Relaxed structures: I4/mmm Sr2TiO4(110) on Ibam Ba2ZnSb2(010)

3 cells of Sr2TiO4(110) on 2 of Ba2ZnSb2(010), with [1-1-1] along [001]; the film is strained by +1.7% and −4.7% in the plane and +1.1% along its normal. The learned potential PET-MAD placed the film on the substrate, for up to three pairs of terminations. DFT then relaxed up to 6 Å on each side of the interface, with the rest of the substrate held and the rest of the film rigid, and the same atoms of each slab alone.

The interface (32 Ba, 84 O, 32 Sb, 42 Sr, 21 Ti and 16 Zn atoms), relaxed in r2SCAN+rVV10:
227
Lattice="6.9684 0 0 0 14.4095 0 0 0 60.48" pbc="T T F"
Ba 3.49 1.533 7.284
Ba 0.003 5.69 7.283
Ba 3.49 8.738 7.284
Ba 0.003 12.895 7.283
Sb 0.005 2.134 7.629
Sb 3.488 5.096 7.629
Sb 0.005 9.339 7.629
Sb 3.488 12.3 7.629
Zn 1.747 3.612 9.2
Zn 5.229 3.614 9.201
Zn 1.747 10.817 9.2
Zn 5.229 10.819 9.201
Sb 3.49 2.128 10.717
Sb 0.005 5.089 10.719
Sb 3.49 9.333 10.717
Sb 0.005 12.294 10.719
Ba 0.007 1.453 11.128
Ba 3.486 5.762 11.131
Ba 0.007 8.658 11.128
Ba 3.486 12.967 11.131
Ba 3.484 2.139 14.299
Ba 0 5.066 14.299
Ba 3.484 9.344 14.299
Ba 0 12.271 14.299
Sb 0 1.48 14.672
Sb 3.484 5.725 14.672
Sb 0 8.684 14.672
Sb 3.484 12.93 14.672
Zn 1.742 0 16.238
Zn 5.226 0 16.238
Zn 1.742 7.205 16.238
Zn 5.226 7.205 16.238
Sb 3.484 1.48 17.803
Sb 0 5.725 17.803
Sb 3.484 8.684 17.803
Sb 0 12.93 17.803
Ba 0 2.139 18.177
Ba 3.484 5.066 18.177
Ba 0 9.344 18.177
Ba 3.484 12.271 18.177
Ba 3.484 1.464 21.386
Ba 0 5.741 21.386
Ba 3.484 8.668 21.386
Ba 0 12.946 21.386
Sb 0 2.123 21.759
Sb 3.484 5.082 21.759
Sb 0 9.328 21.759
Sb 3.484 12.287 21.759
Zn 1.742 3.602 23.325
Zn 5.226 3.602 23.325
Zn 1.742 10.807 23.325
Zn 5.226 10.807 23.325
Sb 3.484 2.123 24.89
Sb 0 5.082 24.89
Sb 3.484 9.328 24.89
Sb 0 12.287 24.89
Ba 0 1.464 25.264
Ba 3.484 5.741 25.264
Ba 0 8.668 25.264
Ba 3.484 12.946 25.264
Ba 6.888 12.285 28.44
Ba 3.386 2.11 28.495
Ba 0.032 5.069 28.468
Ba 3.513 9.283 28.478
Sb 6.849 1.498 28.844
Sb 0.064 8.624 28.806
Sb 3.367 12.96 28.756
Sb 3.539 5.687 28.87
Zn 1.595 0.014 30.424
Zn 5.285 7.166 30.425
Zn 5.104 14.403 30.383
Zn 1.83 7.123 30.477
Sb 6.8 12.948 31.917
Sb 0.103 5.646 31.983
Sb 3.566 8.605 32.033
Sb 3.277 1.353 32.077
Ba 3.369 12.229 32.114
Ba 0.009 9.353 32.176
Ba 6.785 2.206 32.283
Ba 3.712 4.909 32.375
O 5.088 3.186 34.183
O 0.233 8.155 34.379
O 2.513 12.612 34.452
O 3.811 5.43 35.109
Sr 4.856 7.735 35.255
Sr 0.18 12.561 35.336
Sr 1.41 6.273 35.387
Sr 2.609 2.863 35.453
Ti 5.496 4.427 35.45
O 6.097 10.322 35.532
Ti 3.038 14.001 35.499
O 1.386 0.621 35.574
O 0.376 3.855 35.624
O 4.902 13.492 35.625
Sr 6.008 1.362 35.678
Ti 0.773 9.286 35.677
Sr 3.764 10.974 35.744
O 2.623 8.668 35.772
O 6.075 5.99 36.643
O 3.757 1.14 36.746
O 1.446 10.824 36.738
O 4.875 3.534 36.917
O 0.253 8.364 37.107
O 2.624 13.139 37.067
O 6.103 1.405 38.224
Ti 4.242 2.177 38.243
Sr 0.176 3.87 38.25
O 1.447 6.16 38.213
Ti 6.562 6.956 38.225
Sr 1.44 0.533 38.296
O 2.479 3.033 38.264
Sr 3.753 5.332 38.307
O 4.792 7.783 38.33
Sr 2.499 8.643 38.336
O 3.78 10.971 38.299
Ti 1.897 11.809 38.258
O 0.144 12.644 38.335
Sr 4.798 13.466 38.295
Sr 6.061 10.13 38.377
O 3.686 0.971 39.596
O 6.008 5.736 39.58
O 1.348 10.564 39.606
O 4.853 3.364 39.66
O 0.207 8.128 39.705
O 2.533 12.964 39.704
O 1.302 0.572 41.029
Sr 5.959 1.456 41.031
Sr 2.596 2.89 41.031
O 0.286 3.774 41.03
Ti 5.44 4.575 41.03
O 3.624 5.375 41.029
Sr 1.314 6.259 41.031
Sr 4.919 7.694 41.031
O 2.609 8.577 41.03
Ti 0.794 9.378 41.03
O 5.947 10.178 41.029
Sr 3.636 11.062 41.031
Sr 0.274 12.497 41.031
O 4.932 13.38 41.03
Ti 3.117 14.181 41.03
O 3.697 0.972 42.418
O 4.859 3.374 42.418
O 6.02 5.775 42.418
O 0.213 8.177 42.418
O 1.374 10.578 42.418
O 2.536 12.981 42.418
Sr 1.435 0.489 43.807
O 6.093 1.372 43.805
Ti 4.278 2.174 43.806
O 2.463 2.974 43.804
Sr 0.152 3.857 43.807
Sr 3.758 5.292 43.807
O 1.448 6.175 43.805
Ti 6.601 6.977 43.806
O 4.786 7.777 43.804
Sr 2.475 8.661 43.807
Sr 6.08 10.095 43.807
O 3.771 10.979 43.805
Ti 1.956 11.78 43.806
O 0.14 12.58 43.804
Sr 4.798 13.464 43.807
O 3.698 0.973 45.193
O 4.858 3.374 45.194
O 6.021 5.776 45.193
O 0.213 8.177 45.194
O 1.375 10.579 45.193
O 2.535 12.98 45.194
O 1.302 0.572 46.58
Sr 5.959 1.456 46.582
Sr 2.596 2.89 46.582
O 0.286 3.774 46.581
Ti 5.44 4.575 46.581
O 3.624 5.375 46.58
Sr 1.314 6.259 46.582
Sr 4.919 7.694 46.582
O 2.609 8.577 46.581
Ti 0.794 9.378 46.581
O 5.947 10.178 46.58
Sr 3.636 11.062 46.582
Sr 0.274 12.497 46.582
O 4.932 13.38 46.581
Ti 3.117 14.181 46.581
O 4.852 3.353 47.918
O 0.207 8.156 47.918
O 2.529 12.959 47.918
O 3.678 0.964 48.003
O 6.001 5.768 48.003
O 1.356 10.571 48.003
Sr 1.45 0.508 49.305
O 6.112 1.367 49.348
Sr 0.146 3.862 49.322
Sr 3.773 5.311 49.305
O 1.467 6.17 49.348
Sr 2.469 8.665 49.322
Sr 6.096 10.114 49.305
O 3.79 10.973 49.348
Sr 4.792 13.468 49.322
Ti 4.266 2.146 49.379
O 2.47 3.023 49.374
Ti 6.589 6.949 49.379
O 4.792 7.827 49.374
Ti 1.944 11.752 49.379
O 0.147 12.63 49.374
O 4.952 3.502 50.583
O 0.306 8.305 50.583
O 2.629 13.108 50.583
O 3.784 1.115 50.843
O 6.106 5.918 50.843
O 1.461 10.722 50.843
O 1.434 0.672 52.111
Sr 6.022 1.386 52.056
Sr 2.517 2.901 52.067
Ti 5.334 4.365 52.139
O 3.756 5.476 52.111
Sr 1.376 6.189 52.056
Sr 4.84 7.704 52.067
Ti 0.689 9.168 52.139
O 6.079 10.279 52.111
Sr 3.699 10.992 52.056
Sr 0.194 12.507 52.067
Ti 3.012 13.971 52.139
O 0.257 3.926 52.176
O 2.58 8.729 52.176
O 4.903 13.532 52.176
O 4.712 3.074 53.201
O 0.066 7.878 53.201
O 2.389 12.681 53.201

The strained slab of I4/mmm Sr2TiO4(110) alone (84 O, 42 Sr and 21 Ti atoms), relaxed in r2SCAN+rVV10:
147
Lattice="6.9684 0 0 0 14.4095 0 0 0 32" pbc="T T F"
O 4.714 3.079 6.614
O 0.068 7.882 6.614
O 2.391 12.685 6.614
O 1.423 0.664 7.718
Sr 2.52 2.9 7.74
O 0.258 3.911 7.659
Ti 5.335 4.364 7.677
O 3.746 5.467 7.718
Sr 4.843 7.703 7.74
O 2.581 8.714 7.659
Ti 0.689 9.168 7.677
O 6.068 10.27 7.718
Sr 0.197 12.506 7.74
O 4.903 13.517 7.658
Ti 3.012 13.971 7.677
Sr 6.022 1.389 7.758
Sr 1.376 6.192 7.758
Sr 3.699 10.995 7.758
O 3.777 1.108 8.958
O 6.101 5.911 8.958
O 1.455 10.714 8.958
O 4.948 3.492 9.228
O 0.303 8.295 9.228
O 2.625 13.099 9.228
Ti 4.261 2.139 10.428
O 2.463 3.013 10.423
Ti 6.584 6.942 10.428
O 4.785 7.816 10.423
Ti 1.938 11.745 10.428
O 0.14 12.619 10.423
Sr 1.442 0.504 10.499
O 6.109 1.357 10.453
Sr 0.148 3.851 10.486
Sr 3.765 5.308 10.499
O 1.464 6.16 10.453
Sr 2.471 8.655 10.486
Sr 6.088 10.111 10.499
O 3.786 10.963 10.453
Sr 4.794 13.458 10.486
O 3.675 0.958 11.805
O 5.997 5.761 11.805
O 1.352 10.565 11.805
O 4.846 3.345 11.885
O 0.2 8.148 11.885
O 2.523 12.951 11.885
O 1.295 0.564 13.223
Sr 5.953 1.448 13.226
Sr 2.59 2.882 13.226
O 0.28 3.766 13.224
Ti 5.433 4.567 13.225
O 3.618 5.367 13.223
Sr 1.307 6.251 13.226
Sr 4.913 7.686 13.226
O 2.603 8.569 13.224
Ti 0.788 9.37 13.225
O 5.941 10.17 13.223
Sr 3.63 11.054 13.226
Sr 0.267 12.489 13.226
O 4.926 13.372 13.224
Ti 3.11 14.173 13.225
O 3.69 0.964 14.613
O 4.853 3.366 14.612
O 6.013 5.767 14.613
O 0.207 8.169 14.612
O 1.367 10.57 14.613
O 2.53 12.973 14.612
Sr 1.428 0.481 16.001
O 6.087 1.364 16
Ti 4.272 2.166 16
O 2.456 2.966 15.999
Sr 0.146 3.849 16.001
Sr 3.751 5.284 16.001
O 1.441 6.168 16
Ti 6.595 6.969 16
O 4.779 7.769 15.999
Sr 2.469 8.653 16.001
Sr 6.074 10.087 16.001
O 3.764 10.971 16
Ti 1.949 11.772 16
O 0.134 12.572 15.999
Sr 4.791 13.456 16.001
O 3.691 0.965 17.388
O 4.852 3.366 17.388
O 6.014 5.768 17.388
O 0.206 8.169 17.388
O 1.368 10.571 17.388
O 2.529 12.972 17.388
O 1.295 0.564 18.774
Sr 5.953 1.448 18.777
Sr 2.59 2.882 18.777
O 0.28 3.766 18.775
Ti 5.433 4.567 18.776
O 3.618 5.367 18.774
Sr 1.307 6.251 18.777
Sr 4.913 7.686 18.777
O 2.603 8.569 18.775
Ti 0.788 9.37 18.776
O 5.941 10.17 18.774
Sr 3.63 11.054 18.777
Sr 0.267 12.489 18.777
O 4.926 13.372 18.775
Ti 3.11 14.173 18.776
O 4.846 3.345 20.112
O 0.2 8.148 20.112
O 2.523 12.951 20.112
O 3.672 0.956 20.198
O 5.995 5.76 20.198
O 1.349 10.563 20.198
Sr 1.444 0.5 21.499
O 6.106 1.359 21.543
Sr 0.14 3.854 21.517
Sr 3.766 5.303 21.499
O 1.46 6.162 21.543
Sr 2.462 8.657 21.517
Sr 6.089 10.106 21.499
O 3.783 10.965 21.543
Sr 4.785 13.46 21.517
Ti 4.26 2.138 21.573
O 2.463 3.015 21.569
Ti 6.583 6.941 21.573
O 4.786 7.819 21.569
Ti 1.937 11.744 21.573
O 0.14 12.622 21.569
O 4.945 3.494 22.777
O 0.3 8.297 22.777
O 2.623 13.1 22.777
O 3.777 1.107 23.037
O 6.1 5.91 23.037
O 1.454 10.714 23.037
O 1.427 0.664 24.305
Sr 6.015 1.378 24.25
Sr 2.51 2.893 24.261
Ti 5.328 4.357 24.334
O 3.75 5.468 24.305
Sr 1.37 6.181 24.25
Sr 4.833 7.696 24.261
Ti 0.682 9.16 24.334
O 6.073 10.271 24.305
Sr 3.693 10.984 24.25
Sr 0.188 12.499 24.261
Ti 3.005 13.963 24.334
O 0.251 3.918 24.371
O 2.573 8.721 24.371
O 4.896 13.524 24.371
O 4.705 3.066 25.396
O 0.06 7.87 25.396
O 2.382 12.673 25.396
